Relaxed structures from a DFT study of Ti on Si's site at the Lomer edge dislocation in Si (Fd-3m)

They can include metastable forms and reference structures, such as a clean host or a free molecule. Learned potentials proposed many of the starting structures, and made any amorphous part.

The defect in the dipole's cell (Si559Ti), relaxed in r2SCAN:
560
Lattice="19.118 -19.3038 -1.9265 19.1181 19.3038 1.9234 0 0 15.3992" pbc="T T T"
Si 19.194 -17.247 -0.002
Si 21.212 -15.865 -0.002
Si 17.384 -15.84 -0.002
Si 15.886 -11.677 -0.003
Si 19.623 -11.738 -0.003
Si 23.466 -11.732 -0.003
Si 12.11 -11.566 -0.009
Si 25.447 -10.369 -0.003
Si 14.036 -10.299 -0.005
Si 17.778 -10.316 -0.003
Si 21.548 -10.344 -0.003
Si 8.275 -6.472 -0.003
Si 12.112 -6.478 -0.004
Si 15.829 -6.305 -0.002
Si 19.54 -6.182 -0.005
Si 23.404 -6.163 -0.003
Si 27.358 -6.038 -0.002
Si 31.283 -6.041 -0.001
Si 10.195 -5.237 -0.002
Si 6.494 -5.02 -0.002
Si 13.897 -5.026 -0.003
Si 17.584 -4.81 -0.003
Si 21.409 -4.793 -0.006
Si 25.299 -4.739 -0.001
Si 33.339 -4.736 -0.001
Si 29.325 -4.582 0.002
Si 9.009 -1.24 -0.001
Si 11.394 -1.241 -0.001
Si 5.411 -0.763 0
Si 14.996 -0.761 -0.002
Si 1.538 -0.706 -0.001
Si 18.891 -0.687 -0.014
Si 35.899 -0.663 -0.003
Si 22.79 -0.61 -0.015
Si 26.758 -0.613 0.041
Si 31.954 -0.542 -0.002
Si 24.735 0.744 0.093
Si 18.848 -18.59 1.923
Si 17.574 -14.483 1.923
Si 21.391 -14.494 1.922
Si 19.527 -13.105 1.923
Si 23.393 -13.135 1.922
Si 15.822 -12.988 1.924
Si 10.178 -9.035 1.909
Si 14.043 -9.013 1.92
Si 17.783 -8.978 1.921
Si 21.551 -8.952 1.921
Si 25.45 -8.934 1.922
Si 29.314 -8.929 1.923
Si 12.111 -7.762 1.916
Si 8.264 -7.746 1.923
Si 15.889 -7.622 1.921
Si 19.63 -7.555 1.92
Si 23.471 -7.567 1.921
Si 27.378 -7.486 1.923
Si 10.199 -3.992 1.923
Si 6.588 -3.719 1.924
Si 13.809 -3.725 1.924
Si 17.405 -3.446 1.917
Si 21.242 -3.41 1.911
Si 25.186 -3.34 1.924
Si 33.466 -3.338 1.923
Si 29.341 -3.136 1.938
Si 8.511 -2.475 1.923
Si 11.888 -2.477 1.923
Si 4.99 -2.097 1.925
Si 15.408 -2.099 1.922
Si 19.22 -2.036 1.915
Si 23.089 -1.988 1.918
Si 35.57 -2.016 1.922
Si 31.573 -1.893 1.925
Si 7.939 1.896 1.924
Si 12.454 1.895 1.923
Si 3.936 2.023 1.924
Si 16.458 2.024 1.923
Si 20.32 2.068 1.927
Si 34.514 2.103 1.921
Si 27.613 2.47 1.916
Si 30.995 2.482 1.922
Si 10.195 3.11 1.923
Si 6.042 3.344 1.924
Si 14.348 3.344 1.923
Si 18.295 3.445 1.923
Si 22.123 3.475 1.918
Si 25.695 3.726 1.913
Si 32.917 3.726 1.921
Si 29.3 3.989 1.917
Si 8.256 7.483 1.924
Si 12.13 7.483 1.924
Si 16.036 7.575 1.926
Si 19.859 7.598 1.944
Si 23.616 7.627 1.921
Si 27.344 7.695 1.887
Si 10.194 8.926 1.924
Si 14.056 8.935 1.925
Si 17.94 8.98 1.934
Si 21.725 8.989 1.923
Si 25.457 9.011 1.922
Si 29.279 8.976 1.904
Si 23.684 12.997 1.922
Si 16.112 13.142 1.925
Si 19.977 13.113 1.924
Si 18.114 14.502 1.924
Si 21.931 14.49 1.923
Si 27.114 -1.938 1.958
Si 24.112 2.093 1.953
Si 19.196 -17.246 3.848
Si 21.213 -15.865 3.848
Si 17.386 -15.839 3.848
Si 15.892 -11.675 3.849
Si 19.625 -11.737 3.848
Si 23.467 -11.732 3.847
Si 12.12 -11.558 3.849
Si 25.448 -10.37 3.847
Si 14.044 -10.292 3.849
Si 17.783 -10.312 3.849
Si 21.549 -10.343 3.847
Si 8.278 -6.473 3.849
Si 12.105 -6.49 3.848
Si 15.828 -6.307 3.846
Si 19.538 -6.182 3.841
Si 23.4 -6.166 3.847
Si 27.356 -6.039 3.848
Si 10.197 -5.237 3.849
Si 6.496 -5.022 3.849
Si 13.891 -5.034 3.847
Si 17.583 -4.808 3.843
Si 21.408 -4.793 3.84
Si 25.292 -4.742 3.848
Si 33.337 -4.734 3.848
Si 9.006 -1.243 3.848
Si 11.389 -1.244 3.849
Si 5.412 -0.763 3.849
Si 14.982 -0.766 3.847
Si 1.54 -0.706 3.849
Si 18.857 -0.704 3.847
Si 35.902 -0.663 3.847
Si 31.96 -0.54 3.849
Si 7.547 0.546 3.849
Si 12.846 0.545 3.848
Si 3.604 0.67 3.849
Si 16.789 0.669 3.847
Si 20.664 0.718 3.849
Si 34.094 0.77 3.847
Si 28.122 1.248 3.846
Si 30.503 1.249 3.847
Si 10.195 4.571 3.849
Si 6.168 4.742 3.849
Si 14.221 4.741 3.849
Si 18.115 4.813 3.849
Si 21.93 4.826 3.848
Si 25.605 5.02 3.844
Si 33.012 5.028 3.847
Si 29.304 5.235 3.844
Si 8.231 6.035 3.848
Si 12.157 6.034 3.849
Si 16.112 6.17 3.848
Si 19.975 6.206 3.849
Si 23.684 6.317 3.847
Si 27.383 6.47 3.845
Si 31.225 6.471 3.845
Si 21.727 10.326 3.847
Si 25.46 10.295 3.847
Si 19.881 11.747 3.849
Si 23.617 11.684 3.847
Si 22.12 15.847 3.848
Si 18.293 15.873 3.848
Si 20.31 17.254 3.848
Si 31.285 -6.045 3.853
Si 29.327 -4.59 3.857
Si 22.729 -0.658 3.854
Si 26.678 -0.55 3.851
Si 24.536 0.766 3.867
Si 14.06 10.369 3.85
Si 17.95 10.363 3.856
Si 16.033 11.745 3.853
Si 12.135 11.817 3.851
Si 18.848 -18.59 5.773
Si 17.574 -14.483 5.773
Si 21.391 -14.494 5.773
Si 19.527 -13.105 5.773
Si 23.393 -13.135 5.772
Si 15.822 -12.988 5.774
Si 10.179 -9.035 5.789
Si 14.046 -9.009 5.777
Si 17.785 -8.973 5.774
Si 21.55 -8.952 5.772
Si 25.449 -8.936 5.772
Si 29.314 -8.93 5.772
Si 12.112 -7.761 5.781
Si 8.264 -7.746 5.775
Si 15.892 -7.618 5.775
Si 23.47 -7.569 5.772
Si 19.633 -7.548 5.773
Si 27.377 -7.487 5.772
Si 10.197 -3.992 5.774
Si 6.586 -3.72 5.774
Si 13.805 -3.727 5.772
Si 17.394 -3.456 5.772
Si 21.22 -3.434 5.772
Si 25.171 -3.344 5.772
Si 33.464 -3.338 5.773
Si 29.322 -3.117 5.772
Si 8.509 -2.476 5.774
Si 11.886 -2.478 5.774
Si 4.989 -2.097 5.774
Si 15.402 -2.102 5.772
Si 19.203 -2.049 5.772
Si 23.065 -2.027 5.772
Si 35.57 -2.016 5.772
Si 27.067 -1.899 5.772
Si 31.57 -1.892 5.773
Si 7.939 1.896 5.774
Si 12.452 1.895 5.774
Si 3.937 2.023 5.774
Si 16.455 2.023 5.773
Si 20.312 2.063 5.773
Si 24.104 2.105 5.773
Si 34.517 2.104 5.772
Si 27.62 2.476 5.772
Si 30.999 2.482 5.773
Si 10.195 3.11 5.774
Si 6.043 3.344 5.774
Si 14.347 3.343 5.774
Si 18.293 3.441 5.773
Si 22.119 3.47 5.773
Si 25.7 3.724 5.773
Si 32.92 3.727 5.772
Si 29.307 3.993 5.773
Si 8.257 7.482 5.774
Si 12.133 7.482 5.774
Si 16.04 7.571 5.773
Si 19.88 7.571 5.773
Si 23.614 7.628 5.773
Si 27.375 7.743 5.773
Si 10.195 8.924 5.774
Si 14.06 8.932 5.773
Si 17.955 8.963 5.774
Si 21.726 8.99 5.773
Si 25.458 9.014 5.773
Si 29.305 9.008 5.772
Si 23.685 12.997 5.772
Si 16.109 13.148 5.774
Si 19.979 13.114 5.773
Si 18.114 14.502 5.773
Si 21.932 14.491 5.773
Si 19.194 -17.247 7.698
Si 21.212 -15.865 7.698
Si 17.384 -15.84 7.698
Si 15.888 -11.675 7.699
Si 19.622 -11.737 7.698
Si 23.465 -11.732 7.697
Si 12.111 -11.565 7.706
Si 25.447 -10.37 7.697
Si 14.037 -10.297 7.702
Si 17.78 -10.312 7.698
Si 21.547 -10.344 7.698
Si 8.275 -6.472 7.701
Si 12.112 -6.477 7.702
Si 15.831 -6.303 7.701
Si 19.539 -6.182 7.703
Si 23.401 -6.166 7.697
Si 27.356 -6.039 7.696
Si 31.285 -6.045 7.692
Si 10.195 -5.237 7.7
Si 6.494 -5.02 7.7
Si 13.897 -5.025 7.7
Si 17.585 -4.806 7.702
Si 21.408 -4.793 7.704
Si 25.293 -4.742 7.696
Si 33.339 -4.738 7.696
Si 29.328 -4.589 7.688
Si 9.007 -1.242 7.698
Si 11.389 -1.244 7.699
Si 5.412 -0.763 7.699
Si 14.981 -0.766 7.697
Si 1.54 -0.706 7.699
Si 18.857 -0.704 7.698
Si 22.729 -0.659 7.69
Si 35.902 -0.663 7.697
Si 26.678 -0.55 7.694
Si 31.96 -0.54 7.696
Si 7.547 0.546 7.699
Si 12.846 0.545 7.699
Si 3.604 0.67 7.699
Si 16.789 0.669 7.698
Si 20.664 0.718 7.696
Si 24.536 0.766 7.679
Si 34.094 0.77 7.696
Si 28.122 1.248 7.698
Si 30.503 1.249 7.698
Si 10.195 4.571 7.699
Si 6.168 4.742 7.699
Si 14.221 4.741 7.699
Si 18.115 4.813 7.697
Si 21.93 4.826 7.699
Si 25.605 5.02 7.701
Si 33.012 5.028 7.698
Si 29.304 5.235 7.701
Si 8.231 6.035 7.699
Si 12.157 6.034 7.699
Si 16.112 6.17 7.699
Si 19.975 6.205 7.698
Si 23.684 6.317 7.698
Si 27.384 6.47 7.701
Si 31.224 6.471 7.699
Si 21.727 10.325 7.698
Si 25.46 10.296 7.699
Si 14.063 10.365 7.698
Si 17.95 10.363 7.691
Si 16.034 11.744 7.695
Si 19.881 11.747 7.698
Si 23.617 11.685 7.698
Si 12.139 11.809 7.699
Si 22.12 15.847 7.698
Si 18.293 15.873 7.698
Si 20.31 17.254 7.698
Si 18.845 -18.591 9.623
Si 17.567 -14.484 9.624
Si 21.388 -14.494 9.623
Si 19.522 -13.106 9.623
Si 23.391 -13.135 9.622
Si 15.814 -12.99 9.623
Si 10.182 -9.027 9.629
Si 14.045 -9.009 9.625
Si 17.783 -8.977 9.625
Si 21.551 -8.952 9.623
Si 25.45 -8.934 9.622
Si 29.314 -8.929 9.622
Si 12.115 -7.756 9.626
Si 8.259 -7.749 9.626
Si 15.891 -7.62 9.624
Si 19.63 -7.554 9.625
Si 23.471 -7.567 9.622
Si 27.378 -7.486 9.621
Si 10.199 -3.99 9.625
Si 6.587 -3.718 9.625
Si 13.811 -3.721 9.625
Si 17.405 -3.445 9.629
Si 21.241 -3.411 9.633
Si 25.186 -3.341 9.619
Si 33.467 -3.34 9.621
Si 29.341 -3.136 9.607
Si 8.51 -2.474 9.624
Si 11.888 -2.476 9.624
Si 4.989 -2.096 9.624
Si 15.41 -2.096 9.624
Si 19.22 -2.035 9.631
Si 23.088 -1.99 9.625
Si 35.57 -2.017 9.621
Si 27.113 -1.938 9.587
Si 31.573 -1.894 9.619
Si 7.939 1.896 9.624
Si 12.455 1.895 9.624
Si 3.936 2.023 9.624
Si 16.458 2.024 9.623
Si 20.32 2.068 9.619
Si 24.112 2.093 9.593
Si 34.514 2.103 9.622
Si 27.612 2.47 9.628
Si 30.995 2.482 9.624
Si 10.195 3.11 9.624
Si 6.042 3.344 9.623
Si 14.348 3.344 9.624
Si 18.295 3.445 9.624
Si 22.124 3.474 9.628
Si 25.695 3.726 9.632
Si 32.917 3.726 9.623
Si 29.3 3.988 9.628
Si 8.256 7.482 9.624
Si 12.13 7.483 9.623
Si 16.037 7.574 9.622
Si 19.86 7.598 9.603
Si 23.617 7.627 9.624
Si 10.193 8.925 9.623
Si 14.057 8.933 9.624
Si 17.941 8.98 9.613
Si 21.725 8.989 9.623
Si 25.457 9.011 9.623
Si 29.279 8.977 9.64
Si 23.683 12.997 9.624
Si 16.112 13.142 9.622
Si 19.978 13.114 9.623
Si 18.114 14.502 9.623
Si 21.931 14.491 9.623
Si 27.344 7.695 9.659
Si 19.184 -17.245 11.548
Si 21.206 -15.866 11.547
Si 17.369 -15.841 11.547
Si 15.888 -11.677 11.548
Si 19.623 -11.738 11.548
Si 23.466 -11.732 11.547
Si 12.114 -11.561 11.548
Si 25.447 -10.369 11.547
Si 14.04 -10.296 11.548
Si 17.779 -10.316 11.548
Si 21.548 -10.344 11.547
Si 8.274 -6.471 11.549
Si 12.112 -6.477 11.549
Si 15.829 -6.305 11.549
Si 19.54 -6.182 11.549
Si 23.404 -6.163 11.547
Si 27.358 -6.038 11.546
Si 31.283 -6.041 11.546
Si 10.195 -5.237 11.549
Si 6.493 -5.02 11.549
Si 13.897 -5.025 11.549
Si 17.584 -4.81 11.548
Si 25.299 -4.739 11.545
Si 33.339 -4.737 11.547
Si 29.325 -4.582 11.543
Si 9.009 -1.239 11.548
Si 11.394 -1.241 11.549
Si 5.411 -0.763 11.549
Si 14.997 -0.76 11.549
Si 1.538 -0.706 11.549
Si 35.899 -0.663 11.547
Si 26.757 -0.613 11.505
Si 31.954 -0.542 11.546
Si 7.547 0.546 11.549
Si 12.855 0.547 11.549
Si 3.602 0.67 11.549
Si 24.732 0.742 11.454
Si 34.088 0.767 11.546
Si 30.5 1.25 11.549
Si 10.193 4.572 11.549
Si 6.166 4.742 11.549
Si 14.216 4.743 11.548
Si 18.107 4.823 11.543
Si 21.874 4.894 11.507
Si 33.001 5.027 11.548
Si 8.229 6.035 11.549
Si 12.153 6.035 11.548
Si 16.103 6.173 11.55
Si 19.937 6.249 11.523
Si 23.684 6.306 11.543
Si 21.723 10.325 11.548
Si 14.06 10.37 11.547
Si 17.952 10.358 11.546
Si 16.035 11.741 11.548
Si 19.879 11.747 11.548
Si 23.614 11.683 11.548
Si 12.134 11.817 11.547
Si 22.119 15.847 11.548
Si 18.293 15.872 11.548
Si 20.31 17.254 11.548
Si 21.409 -4.793 11.55
Si 18.891 -0.686 11.56
Si 22.791 -0.611 11.558
Si 16.808 0.678 11.551
Si 20.7 0.755 11.56
Si 28.125 1.24 11.557
Si 25.527 4.888 11.641
Si 29.277 5.222 11.561
Si 27.31 6.384 11.582
Si 31.203 6.46 11.554
Si 25.454 10.291 11.551
Si 18.845 -18.591 13.473
Si 17.567 -14.484 13.472
Si 21.388 -14.495 13.472
Si 19.523 -13.106 13.472
Si 23.391 -13.135 13.472
Si 15.813 -12.991 13.472
Si 10.182 -9.027 13.469
Si 14.045 -9.009 13.472
Si 17.783 -8.977 13.472
Si 21.552 -8.952 13.472
Si 25.45 -8.934 13.472
Si 29.315 -8.928 13.472
Si 12.115 -7.757 13.471
Si 8.259 -7.749 13.472
Si 15.891 -7.62 13.473
Si 19.631 -7.555 13.472
Si 23.472 -7.566 13.472
Si 27.379 -7.485 13.472
Si 10.199 -3.99 13.473
Si 6.588 -3.718 13.473
Si 13.811 -3.721 13.473
Si 17.402 -3.451 13.472
Si 21.238 -3.413 13.472
Si 25.189 -3.343 13.472
Si 33.465 -3.34 13.472
Si 29.332 -3.127 13.472
Si 8.511 -2.473 13.473
Si 11.889 -2.476 13.473
Si 4.989 -2.096 13.474
Si 15.411 -2.097 13.473
Si 19.217 -2.045 13.472
Si 23.094 -2.001 13.471
Si 35.569 -2.017 13.472
Si 27.096 -1.918 13.472
Si 31.571 -1.894 13.472
Ti 23.525 1.561 13.475
Si 7.938 1.897 13.474
Si 12.458 1.897 13.474
Si 3.932 2.024 13.474
Si 16.473 2.033 13.473
Si 20.375 2.141 13.472
Si 34.492 2.105 13.471
Si 27.484 2.444 13.471
Si 30.951 2.497 13.472
Si 10.195 3.11 13.473
Si 6.04 3.344 13.473
Si 14.352 3.348 13.473
Si 25.331 3.358 13.473
Si 18.307 3.463 13.474
Si 22.121 3.678 13.474
Si 32.888 3.727 13.471
Si 29.203 3.954 13.472
Si 8.256 7.483 13.473
Si 12.13 7.483 13.473
Si 16.035 7.576 13.473
Si 19.868 7.584 13.473
Si 23.605 7.616 13.473
Si 27.356 7.71 13.472
Si 10.194 8.925 13.473
Si 14.055 8.937 13.473
Si 17.947 8.972 13.473
Si 21.724 8.989 13.473
Si 25.45 9.001 13.473
Si 29.287 8.987 13.472
Si 23.682 12.997 13.473
Si 16.111 13.142 13.473
Si 19.977 13.113 13.473
Si 18.113 14.502 13.473
Si 21.93 14.491 13.473
Si 25.528 4.889 15.304
Si 7.547 0.546 15.398
Si 12.854 0.546 15.398
Si 3.603 0.67 15.399
Si 16.807 0.677 15.395
Si 20.699 0.755 15.384
Si 34.088 0.768 15.397
Si 28.125 1.241 15.386
Si 30.5 1.251 15.395
Si 10.193 4.572 15.398
Si 6.166 4.742 15.398
Si 14.216 4.743 15.399
Si 18.107 4.823 15.404
Si 21.873 4.894 15.439
Si 33 5.026 15.395
Si 29.277 5.222 15.383
Si 8.229 6.035 15.398
Si 12.153 6.036 15.399
Si 16.102 6.174 15.397
Si 19.937 6.249 15.424
Si 23.684 6.306 15.402
Si 27.31 6.385 15.363
Si 31.203 6.459 15.389
Si 21.723 10.325 15.397
Si 25.454 10.291 15.394
Si 14.059 10.37 15.399
Si 17.952 10.359 15.4
Si 16.035 11.742 15.399
Si 19.879 11.747 15.398
Si 23.614 11.683 15.397
Si 12.134 11.818 15.399
Si 22.119 15.847 15.398
Si 18.292 15.872 15.398
Si 20.31 17.253 15.398
